Relaxed surfaces of ZnPtO3 (R-3)

Miller indices refer to the conventional cell with roughly a = 5.2 Å, c = 14.0 Å. A slab's termination, or an adsorbate's site, needn't be the most stable one. Unless it was free, the lattice is the bulk crystal's, which may come from another functional.

A (0001) slab with H2O added as an adsorbate (2 H, 37 O, 12 Pt and 12 Zn atoms), relaxed in r2SCAN with the first 18 atoms held:
63
Lattice="0 9.0541 0 -7.841 4.527 0 0 0 22.3729" pbc="T T F"
Zn -2.629 4.503 6.436
Zn -5.243 9.03 6.437
Zn -0.016 9.03 6.436
O -0.99 1.593 6.509
O -3.539 2.85 6.504
O -5.969 4.544 6.508
O -0.741 4.544 6.508
O -3.604 6.12 6.509
O -6.153 7.377 6.504
O -0.926 7.377 6.504
O -3.355 9.071 6.509
O -6.218 10.647 6.509
Pt -0.017 2.997 7.554
Pt -2.631 7.525 7.554
Pt -5.244 12.051 7.554
Pt -5.243 6.016 7.664
Pt -0.016 6.016 7.663
Pt -2.629 10.543 7.664
O -1.666 2.954 8.711
O -4.461 4.446 8.721
O -6.988 6.127 8.721
O -1.761 6.126 8.722
O -4.279 7.482 8.711
O -7.079 8.975 8.719
O -1.85 8.973 8.722
O -4.38 10.647 8.725
O -6.895 12.011 8.715
Zn -2.622 4.51 9.489
Zn -5.249 9.029 9.493
Zn -0.015 9.047 9.49
Zn -2.615 7.538 10.349
Zn -0.003 3.013 10.423
Zn -5.233 12.061 10.351
O -0.874 1.384 11.126
O -3.399 3.066 11.14
O -6.2 4.564 11.14
O -0.969 4.577 11.145
O -3.476 5.925 11.128
O -5.993 7.609 11.124
O -0.795 7.596 11.162
O -3.572 9.084 11.16
O -6.094 10.459 11.157
Pt -5.228 6.032 12.182
Pt -0.004 6.029 12.209
Pt -2.613 10.56 12.199
Pt 0 0.001 12.308
Pt -2.617 4.521 12.301
Pt -5.227 9.047 12.312
O -1.898 2.983 13.346
O -4.328 4.665 13.345
O -6.857 5.937 13.333
O -4.498 7.496 13.346
O -1.646 5.921 13.356
Zn -2.609 7.545 13.374
O -6.925 9.202 13.37
O -1.7 9.205 13.381
O -4.247 10.45 13.364
O -7.12 12.036 13.365
Zn -5.23 12.062 13.387
Zn -0.001 3.044 13.691
H -1.253 1.891 15.479
H -7.633 5.963 15.526
O -0.353 2.219 15.618

A (0001) slab with H2O added as an adsorbate (2 H, 37 O, 12 Pt and 12 Zn atoms), relaxed in r2SCAN with the first 18 atoms held:
63
Lattice="0 9.0541 0 -7.841 4.527 0 0 0 22.3729" pbc="T T F"
Zn -2.629 4.503 6.436
Zn -5.243 9.03 6.437
Zn -0.016 9.03 6.436
O -0.99 1.593 6.509
O -3.539 2.85 6.504
O -5.969 4.544 6.508
O -0.741 4.544 6.508
O -3.604 6.12 6.509
O -6.153 7.377 6.504
O -0.926 7.377 6.504
O -3.355 9.071 6.509
O -6.218 10.647 6.509
Pt -0.017 2.997 7.554
Pt -2.631 7.525 7.554
Pt -5.244 12.051 7.554
Pt -5.243 6.016 7.664
Pt -0.016 6.016 7.663
Pt -2.629 10.543 7.664
O -1.666 2.953 8.712
O -4.46 4.447 8.72
O -6.989 6.127 8.721
O -1.763 6.125 8.722
O -4.279 7.481 8.713
O -7.078 8.976 8.718
O -1.849 8.974 8.72
O -4.381 10.647 8.724
O -6.894 12.01 8.716
Zn -2.623 4.51 9.49
Zn -5.249 9.028 9.495
Zn -0.016 9.046 9.491
Zn -2.618 7.528 10.348
Zn -5.235 12.051 10.349
Zn -0.005 3.004 10.421
O -0.875 1.374 11.126
O -3.402 3.056 11.14
O -6.201 4.555 11.139
O -0.973 4.569 11.14
O -3.478 5.916 11.13
O -5.996 7.598 11.126
O -0.798 7.586 11.161
O -3.575 9.076 11.159
O -6.095 10.448 11.155
Pt -5.231 6.023 12.184
Pt -0.007 6.019 12.207
Pt -2.615 10.551 12.198
Pt -2.618 4.511 12.3
Pt -5.23 9.037 12.312
Pt -0.002 9.044 12.307
O -1.895 2.972 13.343
O -4.328 4.655 13.345
O -6.86 5.925 13.333
O -4.502 7.486 13.348
O -1.648 5.911 13.355
Zn -2.613 7.536 13.373
O -6.929 9.19 13.366
O -1.701 9.196 13.378
O -4.249 10.441 13.364
O -7.121 12.025 13.364
Zn -5.232 12.053 13.383
Zn -7.835 7.556 13.693
H -1.342 2.01 15.462
O -0.417 2.251 15.618
H -7.774 5.942 15.574

A (0001) slab with NH3 added as an adsorbate (3 H, 1 N, 36 O, 12 Pt and 12 Zn atoms), relaxed in r2SCAN with the first 18 atoms held:
64
Lattice="0 9.0541 0 -7.841 4.527 0 0 0 22.3729" pbc="T T F"
Zn -2.629 4.503 6.436
Zn -5.243 9.03 6.437
Zn -0.016 9.03 6.436
O -0.99 1.593 6.509
O -3.539 2.85 6.504
O -5.969 4.544 6.508
O -0.741 4.544 6.508
O -3.604 6.12 6.509
O -6.153 7.377 6.504
O -0.926 7.377 6.504
O -3.355 9.071 6.509
O -6.218 10.647 6.509
Pt -0.017 2.997 7.554
Pt -2.631 7.525 7.554
Pt -5.244 12.051 7.554
Pt -5.243 6.016 7.664
Pt -0.016 6.016 7.663
Pt -2.629 10.543 7.664
O -1.665 2.951 8.711
O -4.459 4.446 8.722
O -6.989 6.124 8.719
O -1.763 6.123 8.72
O -4.278 7.479 8.715
O -7.079 8.975 8.717
O -1.85 8.974 8.72
O -4.379 10.647 8.723
O -6.894 12.011 8.716
Zn -2.618 4.506 9.492
Zn -5.251 9.027 9.49
Zn -0.018 9.045 9.492
Zn -2.621 7.53 10.342
Zn -5.234 12.057 10.346
Zn -0.007 3.003 10.435
O -0.877 1.374 11.13
O -6.194 4.556 11.149
O -0.984 4.569 11.134
O -3.48 5.924 11.148
O -5.996 7.594 11.125
O -6.098 10.444 11.141
O -3.407 3.06 11.15
O -0.799 7.589 11.152
O -3.573 9.074 11.161
Pt -5.234 6.026 12.196
Pt -0.008 6.018 12.195
Pt -2.615 10.549 12.202
Pt -2.618 4.511 12.308
Pt -5.234 9.038 12.305
Pt -0.003 9.042 12.306
O -6.868 5.915 13.344
Zn -2.617 7.535 13.333
O -6.937 9.185 13.345
O -1.898 2.968 13.352
O -4.327 4.662 13.364
O -1.642 5.914 13.358
O -4.509 7.494 13.36
O -1.705 9.188 13.366
O -4.257 10.441 13.361
O -7.119 12.017 13.357
Zn -5.231 12.06 13.362
Zn -0.008 3.004 13.735
N -0.015 3.003 15.815
H -0.85 2.55 16.163
H -7.043 7.037 16.163
H -7.833 8.483 16.158

A (0001) slab with NH3 added as an adsorbate (3 H, 1 N, 36 O, 12 Pt and 12 Zn atoms), relaxed in r2SCAN with the first 18 atoms held:
64
Lattice="0 9.0541 0 -7.841 4.527 0 0 0 22.3729" pbc="T T F"
Zn -2.629 4.503 6.436
Zn -5.243 9.03 6.437
Zn -0.016 9.03 6.436
O -0.99 1.593 6.509
O -3.539 2.85 6.504
O -5.969 4.544 6.508
O -0.741 4.544 6.508
O -3.604 6.12 6.509
O -6.153 7.377 6.504
O -0.926 7.377 6.504
O -3.355 9.071 6.509
O -6.218 10.647 6.509
Pt -0.017 2.997 7.554
Pt -2.631 7.525 7.554
Pt -5.244 12.051 7.554
Pt -5.243 6.016 7.664
Pt -0.016 6.016 7.663
Pt -2.629 10.543 7.664
O -1.666 2.952 8.712
O -4.459 4.447 8.721
O -6.99 6.125 8.721
O -1.764 6.125 8.721
O -4.279 7.481 8.714
O -7.079 8.976 8.718
O -1.849 8.975 8.719
O -4.38 10.648 8.724
O -6.895 12.011 8.716
Zn -2.619 4.509 9.494
Zn -5.25 9.03 9.493
Zn -0.019 9.047 9.494
Zn -2.619 7.531 10.34
Zn -5.233 12.057 10.343
Zn -0.005 3.005 10.43
O -0.875 1.376 11.128
O -3.406 3.064 11.148
O -0.981 4.572 11.132
O -3.478 5.928 11.148
O -5.997 7.596 11.128
O -6.096 10.449 11.142
O -6.192 4.556 11.151
O -0.799 7.593 11.153
O -3.572 9.076 11.16
Pt -5.234 6.028 12.197
Pt -0.007 6.022 12.197
Pt -2.615 10.553 12.2
Pt -2.616 4.514 12.307
Pt -5.233 9.041 12.307
Pt -0.002 9.046 12.308
O -1.895 2.971 13.348
O -6.867 5.919 13.345
Zn -2.615 7.539 13.334
O -6.935 9.189 13.346
O -4.323 4.664 13.363
O -1.641 5.917 13.36
O -4.508 7.497 13.36
O -1.703 9.194 13.366
O -4.255 10.446 13.36
O -7.119 12.021 13.358
Zn -5.23 12.064 13.354
Zn -0.004 3.01 13.729
N -0.025 2.969 15.804
H -0.945 2.701 16.131
H -7.191 6.822 16.144
H -7.637 8.406 16.184

A (0001) slab (36 O, 12 Pt and 12 Zn atoms), relaxed in r2SCAN with the first 18 atoms held:
60
Lattice="0 9.0541 0 -7.841 4.527 0 0 0 22.3729" pbc="T T F"
Zn -2.629 4.503 6.436
Zn -5.243 9.03 6.437
Zn -0.016 9.03 6.436
O -0.99 1.593 6.509
O -3.539 2.85 6.504
O -5.969 4.544 6.508
O -0.741 4.544 6.508
O -3.604 6.12 6.509
O -6.153 7.377 6.504
O -0.926 7.377 6.504
O -3.355 9.071 6.509
O -6.218 10.647 6.509
Pt -0.017 2.997 7.554
Pt -2.631 7.525 7.554
Pt -5.244 12.051 7.554
Pt -5.243 6.016 7.664
Pt -0.016 6.016 7.663
Pt -2.629 10.543 7.664
O -1.666 2.956 8.713
O -4.463 4.448 8.72
O -6.992 6.124 8.721
O -1.764 6.123 8.721
O -4.28 7.483 8.713
O -7.077 8.975 8.72
O -1.849 8.975 8.721
O -4.378 10.65 8.721
O -6.894 12.01 8.713
Zn -2.63 4.511 9.497
Zn -5.244 9.039 9.497
Zn -0.015 9.039 9.497
Zn -0.009 3.014 10.367
Zn -2.623 7.54 10.369
Zn -5.236 12.068 10.368
O -0.874 1.401 11.138
O -3.402 3.077 11.14
O -6.2 4.57 11.146
O -0.972 4.57 11.146
O -3.488 5.927 11.139
O -6.016 7.604 11.139
O -0.788 7.604 11.138
O -3.586 9.097 11.145
O -6.101 10.454 11.138
Pt -5.237 6.036 12.197
Pt -0.009 6.036 12.197
Pt -2.623 10.563 12.197
Pt -2.621 4.527 12.307
Pt -5.235 9.053 12.306
Pt -0.008 9.054 12.306
O -1.896 2.98 13.353
Zn -0.008 3.021 13.426
O -4.326 4.673 13.356
O -6.875 5.931 13.352
O -1.646 5.931 13.352
O -4.51 7.506 13.352
Zn -2.622 7.548 13.427
O -6.939 9.201 13.356
O -1.712 9.2 13.356
O -4.261 10.458 13.352
O -7.123 12.034 13.352
Zn -5.235 12.075 13.427
